Relaxed structures from a DFT study of Ti on Ru's site at the prismatic ⟨a⟩ edge dislocation in Ru (P63/mmc)

They can include metastable forms and reference structures, such as a clean host or a free molecule. Learned potentials proposed many of the starting structures, and made any amorphous part.

The defect in the dipole's cell (Ru647Ti), relaxed in PBEsol with the first 422 atoms held:
648
Lattice="36.5623 0 0 1.2785 27.9945 0 0 0 8.4954" pbc="T T T"
Ru 16.396 1.511 0.001
Ru 13.59 1.647 0.001
Ru 35.95 1.571 0.001
Ru 2.203 1.706 0.001
Ru 5.069 1.844 0.001
Ru 10.767 1.772 0.001
Ru 7.897 1.909 0.001
Ru 20.654 3.629 0.001
Ru 17.89 3.741 0.001
Ru 31.65 3.666 0.001
Ru 34.426 3.784 0.001
Ru 0.657 3.914 0.001
Ru 15.121 3.865 0.001
Ru 12.313 3.998 0.001
Ru 3.474 4.056 0.001
Ru 9.509 4.143 0.001
Ru 6.395 4.243 0.001
Ru 22.066 5.915 0.001
Ru 24.777 5.869 0.001
Ru 27.488 5.876 0.001
Ru 30.207 5.932 0.001
Ru 19.352 6 0.001
Ru 32.933 6.026 0.001
Ru 16.627 6.112 0.001
Ru 35.669 6.143 0.001
Ru 13.882 6.231 0.001
Ru 1.887 6.271 0.001
Ru 4.671 6.44 0
Ru 8.126 6.424 0.002
Ru 11.076 6.373 0.001
Ru 23.445 8.224 0.001
Ru 26.122 8.202 0.002
Ru 28.802 8.229 0.001
Ru 20.774 8.295 0.001
Ru 31.477 8.304 0.001
Ru 18.115 8.397 0.001
Ru 34.137 8.417 0.001
Ru 15.479 8.521 0.001
Ru 36.764 8.554 0.001
Ru 2.775 8.739 0.001
Ru 12.884 8.674 0.001
Ru 5.314 8.927 0
Ru 10.343 8.872 0.001
Ru 7.816 8.973 0
Ru 24.787 10.545 0.002
Ru 27.44 10.544 0.001
Ru 22.142 10.601 0.001
Ru 30.089 10.6 0.002
Ru 19.509 10.702 0.001
Ru 32.725 10.705 0.001
Ru 16.89 10.828 0.001
Ru 35.343 10.842 0.001
Ru 1.378 11.002 0.001
Ru 14.286 10.968 0.001
Ru 11.699 11.111 0
Ru 3.963 11.15 0
Ru 9.12 11.232 0
Ru 6.54 11.268 0
Ru 20.863 13.015 0.002
Ru 18.256 13.143 0.001
Ru 33.964 13.14 0.001
Ru 15.657 13.281 0.001
Ru 36.562 13.297 0.001
Ru 2.6 13.446 0.001
Ru 13.059 13.422 0.001
Ru 10.453 13.534 0
Ru 5.211 13.555 0
Ru 7.834 13.588 0
Ru 17.01 15.596 0.001
Ru 1.245 15.732 0.001
Ru 14.404 15.726 0.001
Ru 3.868 15.844 0.001
Ru 11.784 15.834 0.001
Ru 6.508 15.903 0
Ru 9.151 15.898 0
Ru 15.769 18.034 0.001
Ru 2.503 18.141 0.001
Ru 13.133 18.141 0.001
Ru 5.159 18.216 0.001
Ru 7.822 18.243 0
Ru 10.483 18.217 0.001
Ru 17.189 20.329 0.001
Ru 14.523 20.439 0.001
Ru 3.776 20.514 0.001
Ru 11.845 20.524 0.001
Ru 6.469 20.566 0.001
Ru 9.158 20.57 0.001
Ru 15.982 22.708 0.001
Ru 2.343 22.786 0.001
Ru 13.249 22.813 0.001
Ru 5.077 22.868 0.001
Ru 7.804 22.904 0.001
Ru 10.526 22.884 0.001
Ru 3.651 25.136 0.001
Ru 14.694 25.067 0.001
Ru 6.417 25.216 0.001
Ru 9.171 25.229 0.001
Ru 11.925 25.176 0.001
Ru 16.175 27.292 0.001
Ru 2.173 27.36 0.001
Ru 13.38 27.418 0.001
Ru 4.981 27.483 0.001
Ru 10.567 27.534 0.001
Ru 7.786 27.562 0.001
Ru 17.763 0.703 2.125
Ru 14.957 0.839 2.125
Ru 0.827 0.902 2.125
Ru 3.659 1.037 2.125
Ru 12.157 0.965 2.125
Ru 6.496 1.134 2.125
Ru 9.307 1.102 2.125
Ru 19.245 2.928 2.125
Ru 16.472 3.05 2.125
Ru 33.07 2.978 2.125
Ru 35.86 3.106 2.125
Ru 2.108 3.243 2.125
Ru 13.678 3.187 2.125
Ru 10.872 3.315 2.124
Ru 4.968 3.399 2.125
Ru 7.934 3.515 2.124
Ru 23.413 5.112 2.125
Ru 26.134 5.093 2.125
Ru 28.861 5.13 2.125
Ru 20.689 5.183 2.125
Ru 31.595 5.213 2.125
Ru 17.957 5.288 2.125
Ru 34.339 5.323 2.125
Ru 0.541 5.446 2.125
Ru 15.217 5.404 2.125
Ru 12.43 5.527 2.125
Ru 3.346 5.568 2.125
Ru 6.318 5.638 2.125
Ru 9.603 5.611 2.124
Ru 24.779 7.427 2.125
Ru 27.469 7.432 2.125
Ru 22.092 7.472 2.125
Ru 30.161 7.484 2.125
Ru 19.414 7.556 2.125
Ru 32.845 7.577 2.125
Ru 16.748 7.666 2.125
Ru 35.508 7.695 2.125
Ru 1.57 7.84 2.125
Ru 14.112 7.795 2.125
Ru 4.108 8.04 2.125
Ru 6.596 8.019 2.122
Ru 11.534 7.96 2.124
Ru 9.025 8.075 2.125
Ru 23.453 9.779 2.125
Ru 26.115 9.755 2.125
Ru 28.778 9.782 2.125
Ru 20.803 9.855 2.125
Ru 31.433 9.858 2.125
Ru 18.169 9.961 2.125
Ru 34.069 9.974 2.125
Ru 15.552 10.085 2.125
Ru 36.681 10.11 2.125
Ru 12.957 10.219 2.124
Ru 2.706 10.267 2.124
Ru 5.28 10.43 2.124
Ru 10.38 10.374 2.124
Ru 7.823 10.495 2.124
Ru 24.786 12.099 2.125
Ru 22.152 12.162 2.125
Ru 19.533 12.269 2.125
Ru 32.691 12.267 2.125
Ru 16.926 12.399 2.125
Ru 35.298 12.409 2.125
Ru 14.328 12.541 2.125
Ru 1.331 12.571 2.125
Ru 3.927 12.704 2.124
Ru 11.735 12.678 2.124
Ru 6.529 12.803 2.124
Ru 9.135 12.777 2.124
Ru 18.28 14.714 2.125
Ru 15.679 14.852 2.125
Ru 36.534 14.86 2.125
Ru 2.579 14.997 2.124
Ru 13.073 14.981 2.124
Ru 5.198 15.096 2.124
Ru 7.83 15.126 2.124
Ru 10.457 15.081 2.124
Ru 17.046 17.167 2.125
Ru 1.212 17.295 2.125
Ru 14.427 17.294 2.125
Ru 3.847 17.399 2.124
Ru 11.796 17.395 2.124
Ru 6.497 17.454 2.124
Ru 9.149 17.451 2.124
Ru 15.822 19.598 2.125
Ru 2.46 19.695 2.125
Ru 13.163 19.7 2.124
Ru 5.136 19.769 2.124
Ru 7.815 19.795 2.124
Ru 10.493 19.772 2.124
Ru 14.585 21.995 2.125
Ru 3.73 22.066 2.125
Ru 6.45 22.121 2.124
Ru 9.16 22.127 2.124
Ru 11.872 22.081 2.124
Ru 2.289 24.333 2.125
Ru 16.049 24.255 2.125
Ru 5.052 24.422 2.124
Ru 10.537 24.442 2.125
Ru 13.284 24.367 2.125
Ru 7.796 24.463 2.124
Ru 17.544 26.485 2.125
Ru 14.748 26.611 2.125
Ru 3.606 26.682 2.125
Ru 11.949 26.733 2.125
Ru 6.4 26.777 2.125
Ru 9.174 26.795 2.124
Ru 16.396 1.511 4.249
Ru 13.59 1.647 4.249
Ru 35.95 1.571 4.249
Ru 2.203 1.706 4.249
Ru 5.069 1.844 4.248
Ru 10.767 1.772 4.249
Ru 7.897 1.909 4.248
Ru 20.654 3.629 4.249
Ru 17.89 3.741 4.249
Ru 31.65 3.666 4.249
Ru 34.426 3.784 4.249
Ru 0.657 3.914 4.249
Ru 15.121 3.864 4.249
Ru 12.313 3.998 4.249
Ru 3.474 4.056 4.248
Ru 9.509 4.143 4.249
Ru 6.395 4.243 4.249
Ru 22.066 5.915 4.249
Ru 24.777 5.869 4.249
Ru 27.488 5.876 4.249
Ru 30.207 5.932 4.249
Ru 19.352 6 4.249
Ru 32.933 6.026 4.249
Ru 16.627 6.112 4.249
Ru 35.669 6.143 4.249
Ru 13.882 6.231 4.248
Ru 1.887 6.271 4.248
Ru 4.671 6.439 4.248
Ru 8.126 6.424 4.25
Ru 11.076 6.373 4.249
Ru 23.445 8.224 4.249
Ru 26.122 8.202 4.249
Ru 28.802 8.229 4.249
Ru 20.774 8.295 4.249
Ru 31.477 8.304 4.249
Ru 18.115 8.397 4.249
Ru 34.137 8.417 4.249
Ru 15.479 8.521 4.249
Ru 36.764 8.554 4.249
Ru 2.775 8.739 4.248
Ru 12.884 8.674 4.248
Ru 5.314 8.927 4.248
Ru 10.343 8.872 4.249
Ru 7.816 8.973 4.247
Ru 24.787 10.545 4.249
Ru 27.44 10.544 4.249
Ru 22.142 10.601 4.249
Ru 30.089 10.6 4.249
Ru 19.509 10.702 4.249
Ru 32.725 10.705 4.249
Ru 16.89 10.828 4.249
Ru 35.343 10.842 4.249
Ru 1.378 11.002 4.248
Ru 14.286 10.968 4.249
Ru 11.699 11.111 4.248
Ru 3.963 11.15 4.248
Ru 9.12 11.232 4.248
Ru 6.54 11.268 4.248
Ru 20.863 13.015 4.249
Ru 18.256 13.143 4.249
Ru 33.964 13.14 4.249
Ru 15.657 13.281 4.249
Ru 36.562 13.297 4.249
Ru 2.6 13.446 4.248
Ru 13.059 13.422 4.248
Ru 10.453 13.534 4.248
Ru 5.211 13.555 4.248
Ru 7.834 13.588 4.248
Ru 17.01 15.596 4.249
Ru 1.245 15.732 4.248
Ru 14.404 15.726 4.248
Ru 3.868 15.844 4.248
Ru 11.784 15.834 4.248
Ru 6.508 15.903 4.248
Ru 9.151 15.898 4.248
Ru 15.769 18.034 4.249
Ru 2.503 18.141 4.248
Ru 13.133 18.141 4.248
Ru 5.159 18.216 4.248
Ru 7.822 18.243 4.248
Ru 10.483 18.217 4.248
Ru 17.189 20.329 4.249
Ru 14.523 20.439 4.248
Ru 3.776 20.514 4.248
Ru 11.845 20.524 4.248
Ru 6.469 20.566 4.248
Ru 9.158 20.57 4.248
Ru 15.982 22.708 4.249
Ru 2.343 22.786 4.249
Ru 13.249 22.813 4.248
Ru 5.077 22.868 4.248
Ru 7.804 22.904 4.248
Ru 10.526 22.884 4.248
Ru 3.651 25.136 4.249
Ru 14.694 25.067 4.249
Ru 6.417 25.216 4.248
Ru 9.171 25.229 4.248
Ru 11.925 25.176 4.248
Ru 16.175 27.292 4.249
Ru 2.173 27.36 4.249
Ru 13.38 27.418 4.249
Ru 4.981 27.483 4.249
Ru 10.567 27.534 4.248
Ru 7.786 27.562 4.248
Ru 17.763 0.703 6.373
Ru 14.957 0.839 6.372
Ru 0.827 0.902 6.372
Ru 3.659 1.037 6.372
Ru 12.157 0.965 6.373
Ru 6.496 1.134 6.372
Ru 9.307 1.102 6.372
Ru 19.245 2.928 6.373
Ru 16.472 3.05 6.373
Ru 33.07 2.978 6.373
Ru 35.86 3.106 6.372
Ru 2.108 3.243 6.372
Ru 13.678 3.187 6.373
Ru 10.872 3.315 6.372
Ru 4.968 3.399 6.372
Ru 7.934 3.515 6.372
Ru 23.413 5.112 6.373
Ru 26.134 5.093 6.373
Ru 28.861 5.13 6.373
Ru 20.689 5.183 6.373
Ru 31.595 5.213 6.373
Ru 17.957 5.288 6.373
Ru 34.339 5.323 6.372
Ru 0.541 5.446 6.372
Ru 15.217 5.404 6.373
Ru 12.43 5.527 6.373
Ru 3.346 5.568 6.373
Ru 6.318 5.638 6.373
Ru 9.602 5.611 6.372
Ru 24.779 7.427 6.373
Ru 27.469 7.432 6.373
Ru 22.092 7.472 6.373
Ru 30.161 7.484 6.373
Ru 19.414 7.556 6.373
Ru 32.845 7.577 6.372
Ru 16.748 7.666 6.373
Ru 35.508 7.695 6.373
Ru 1.57 7.84 6.373
Ru 14.112 7.795 6.372
Ru 4.108 8.04 6.372
Ru 6.596 8.019 6.37
Ru 11.534 7.96 6.372
Ru 9.025 8.075 6.372
Ru 23.453 9.779 6.373
Ru 26.115 9.755 6.373
Ru 28.778 9.782 6.373
Ru 20.803 9.855 6.373
Ru 31.433 9.858 6.373
Ru 18.169 9.961 6.373
Ru 34.069 9.974 6.373
Ru 15.552 10.085 6.372
Ru 36.681 10.11 6.372
Ru 12.957 10.219 6.372
Ru 2.706 10.267 6.372
Ru 5.28 10.43 6.371
Ru 10.38 10.374 6.372
Ru 7.823 10.495 6.371
Ru 24.786 12.099 6.373
Ru 22.152 12.162 6.373
Ru 19.533 12.269 6.373
Ru 32.691 12.267 6.373
Ru 16.926 12.399 6.372
Ru 35.298 12.409 6.372
Ru 14.328 12.541 6.372
Ru 1.331 12.571 6.372
Ru 3.927 12.704 6.372
Ru 11.735 12.678 6.372
Ru 6.529 12.803 6.371
Ru 9.135 12.777 6.371
Ru 18.28 14.714 6.372
Ru 15.679 14.852 6.372
Ru 36.534 14.86 6.372
Ru 2.579 14.997 6.372
Ru 13.073 14.981 6.372
Ru 5.198 15.096 6.371
Ru 7.83 15.126 6.372
Ru 10.457 15.081 6.371
Ru 17.046 17.167 6.372
Ru 1.212 17.295 6.372
Ru 14.427 17.294 6.372
Ru 3.847 17.399 6.372
Ru 11.796 17.395 6.372
Ru 6.497 17.454 6.372
Ru 9.149 17.451 6.372
Ru 15.822 19.598 6.372
Ru 2.46 19.695 6.372
Ru 13.163 19.7 6.372
Ru 5.136 19.769 6.372
Ru 7.815 19.795 6.372
Ru 10.493 19.772 6.372
Ru 14.585 21.995 6.372
Ru 3.73 22.066 6.372
Ru 6.45 22.121 6.372
Ru 9.16 22.127 6.372
Ru 11.872 22.081 6.372
Ru 2.289 24.333 6.372
Ru 16.049 24.255 6.372
Ru 5.052 24.422 6.372
Ru 10.537 24.442 6.372
Ru 13.284 24.367 6.372
Ru 7.796 24.463 6.372
Ru 17.544 26.485 6.372
Ru 14.748 26.611 6.372
Ru 3.606 26.682 6.372
Ru 11.949 26.733 6.372
Ru 6.4 26.777 6.372
Ru 9.174 26.795 6.372
Ru 24.765 1.207 0.001
Ru 27.538 1.224 0.001
Ru 21.986 1.264 0.001
Ru 30.333 1.314 0.001
Ru 19.191 1.383 0.001
Ru 33.137 1.438 0.001
Ru 26.142 3.536 0.001
Ru 23.401 3.554 0.001
Ru 28.887 3.576 0.001
Ru 23.479 12.915 0.001
Ru 26.106 12.871 0.001
Ru 28.738 12.902 0.002
Ru 31.357 12.999 0.001
Ru 24.805 15.223 0.002
Ru 27.408 15.194 0.002
Ru 22.203 15.32 0.001
Ru 30.01 15.291 0.002
Ru 32.606 15.427 0.001
Ru 19.609 15.453 0.001
Ru 35.201 15.589 0.001
Ru 26.116 17.512 0.002
Ru 23.559 17.621 0.001
Ru 28.666 17.551 0.002
Ru 31.233 17.729 0.002
Ru 20.981 17.775 0.001
Ru 18.385 17.909 0.001
Ru 33.818 17.887 0.001
Ru 36.43 18.025 0.001
Ru 22.399 20.028 0.001
Ru 24.918 19.957 0.001
Ru 27.371 19.968 0.001
Ru 29.829 19.974 0.001
Ru 19.826 20.198 0.001
Ru 32.371 20.155 0.001
Ru 34.991 20.302 0.001
Ru 1.092 20.422 0.001
Ru 24.377 22.373 0.002
Ti 27.549 22.39 0.001
Ru 30.596 22.417 0.001
Ru 21.5 22.47 0.001
Ru 18.725 22.59 0.001
Ru 33.394 22.553 0.001
Ru 36.157 22.675 0.001
Ru 25.922 24.543 0.002
Ru 29.008 24.605 0.001
Ru 23.085 24.669 0.001
Ru 31.818 24.75 0.001
Ru 20.251 24.81 0.001
Ru 17.469 24.944 0.001
Ru 34.645 24.892 0.001
Ru 37.429 25.02 0.001
Ru 24.628 26.913 0.001
Ru 27.439 26.857 0.002
Ru 21.784 27.025 0.001
Ru 30.278 26.969 0.001
Ru 33.11 27.092 0.001
Ru 18.98 27.158 0.001
Ru 35.922 27.228 0.001
Ru 26.151 0.436 2.125
Ru 23.366 0.473 2.127
Ru 28.96 0.522 2.125
Ru 20.558 0.577 2.124
Ru 31.764 0.636 2.125
Ru 34.578 0.77 2.125
Ru 22.012 2.821 2.125
Ru 24.77 2.771 2.126
Ru 27.521 2.784 2.126
Ru 30.29 2.862 2.124
Ru 27.429 12.095 2.126
Ru 30.068 12.154 2.125
Ru 26.102 14.409 2.126
Ru 28.726 14.442 2.127
Ru 23.484 14.462 2.125
Ru 31.337 14.549 2.125
Ru 20.878 14.573 2.125
Ru 33.937 14.701 2.125
Ru 27.397 16.733 2.124
Ru 24.818 16.764 2.124
Ru 29.978 16.84 2.126
Ru 22.239 16.885 2.125
Ru 19.65 17.026 2.125
Ru 32.56 16.995 2.125
Ru 35.157 17.155 2.125
Ru 26.119 19.031 2.119
Ru 23.596 19.123 2.118
Ru 28.633 19.055 2.124
Ru 21.053 19.32 2.127
Ru 31.166 19.254 2.123
Ru 33.736 19.442 2.126
Ru 18.458 19.473 2.125
Ru 36.363 19.582 2.125
Ru 22.847 21.612 2.116
Ru 29.19 21.554 2.146
Ru 32.052 21.719 2.127
Ru 20.058 21.765 2.126
Ru 17.31 21.882 2.124
Ru 34.825 21.856 2.126
Ru 1.004 21.972 2.125
Ru 24.433 23.836 2.12
Ru 27.54 23.807 2.144
Ru 30.447 23.924 2.119
Ru 21.626 23.999 2.122
Ru 18.818 24.129 2.126
Ru 33.279 24.085 2.126
Ru 36.072 24.213 2.126
Ru 26.016 26.101 2.13
Ru 23.181 26.222 2.125
Ru 28.888 26.162 2.123
Ru 20.345 26.347 2.124
Ru 31.724 26.288 2.126
Ru 34.553 26.426 2.125
Ru 37.361 26.558 2.125
Ru 25.89 21.575 2.261
Ru 24.768 1.204 4.249
Ru 27.537 1.221 4.249
Ru 21.984 1.267 4.249
Ru 30.337 1.319 4.249
Ru 19.19 1.384 4.249
Ru 33.137 1.438 4.249
Ru 26.142 3.537 4.249
Ru 23.4 3.555 4.249
Ru 28.889 3.577 4.249
Ru 23.478 12.915 4.249
Ru 26.106 12.87 4.249
Ru 28.738 12.901 4.249
Ru 31.357 12.999 4.249
Ru 24.802 15.22 4.249
Ru 27.407 15.196 4.249
Ru 22.202 15.317 4.249
Ru 30.011 15.289 4.249
Ru 32.606 15.426 4.249
Ru 19.609 15.453 4.249
Ru 35.2 15.589 4.249
Ru 26.115 17.505 4.249
Ru 23.559 17.623 4.249
Ru 28.658 17.561 4.25
Ru 31.232 17.728 4.249
Ru 20.981 17.775 4.249
Ru 18.386 17.91 4.249
Ru 33.818 17.888 4.249
Ru 36.43 18.025 4.249
Ru 24.914 19.909 4.248
Ru 29.826 19.949 4.249
Ru 22.407 20.036 4.25
Ru 19.826 20.201 4.249
Ru 32.367 20.154 4.249
Ru 34.99 20.303 4.249
Ru 1.092 20.422 4.249
Ru 24.308 22.387 4.249
Ru 27.613 22.411 4.249
Ru 30.573 22.428 4.248
Ru 21.509 22.469 4.249
Ru 18.72 22.59 4.249
Ru 33.391 22.553 4.249
Ru 36.157 22.675 4.249
Ru 25.961 24.493 4.249
Ru 29.001 24.61 4.249
Ru 23.076 24.683 4.249
Ru 31.813 24.747 4.249
Ru 20.256 24.808 4.249
Ru 17.467 24.945 4.249
Ru 34.643 24.892 4.249
Ru 37.429 25.02 4.249
Ru 24.619 26.908 4.249
Ru 27.442 26.863 4.249
Ru 21.781 27.029 4.249
Ru 30.288 26.973 4.249
Ru 33.107 27.091 4.249
Ru 18.98 27.157 4.249
Ru 35.923 27.228 4.249
Ru 27.345 19.973 4.251
Ru 25.886 21.574 6.238
Ru 26.151 0.436 6.374
Ru 23.367 0.473 6.372
Ru 28.959 0.522 6.373
Ru 20.558 0.577 6.373
Ru 31.764 0.636 6.373
Ru 34.578 0.77 6.372
Ru 22.012 2.821 6.373
Ru 24.77 2.77 6.372
Ru 27.521 2.784 6.372
Ru 30.29 2.862 6.373
Ru 27.429 12.095 6.373
Ru 30.068 12.154 6.373
Ru 26.102 14.409 6.372
Ru 28.726 14.442 6.372
Ru 23.484 14.462 6.373
Ru 31.337 14.549 6.373
Ru 20.878 14.573 6.373
Ru 33.937 14.701 6.373
Ru 27.397 16.733 6.374
Ru 24.818 16.764 6.374
Ru 29.978 16.84 6.372
Ru 22.239 16.885 6.373
Ru 19.65 17.026 6.373
Ru 32.56 16.995 6.373
Ru 35.157 17.155 6.372
Ru 26.119 19.03 6.379
Ru 23.596 19.123 6.38
Ru 28.633 19.054 6.374
Ru 21.053 19.319 6.372
Ru 31.166 19.254 6.375
Ru 33.737 19.442 6.372
Ru 18.459 19.473 6.373
Ru 36.363 19.582 6.373
Ru 22.848 21.613 6.381
Ru 29.19 21.554 6.353
Ru 32.051 21.719 6.371
Ru 20.059 21.765 6.372
Ru 17.311 21.882 6.373
Ru 34.825 21.855 6.372
Ru 1.004 21.973 6.372
Ru 24.433 23.836 6.378
Ru 27.538 23.807 6.353
Ru 30.448 23.924 6.379
Ru 21.626 23.999 6.375
Ru 18.818 24.129 6.371
Ru 33.279 24.085 6.372
Ru 36.072 24.213 6.372
Ru 26.017 26.101 6.368
Ru 23.18 26.222 6.372
Ru 28.887 26.162 6.374
Ru 20.345 26.347 6.373
Ru 31.724 26.288 6.372
Ru 34.553 26.426 6.372
Ru 37.361 26.558 6.373
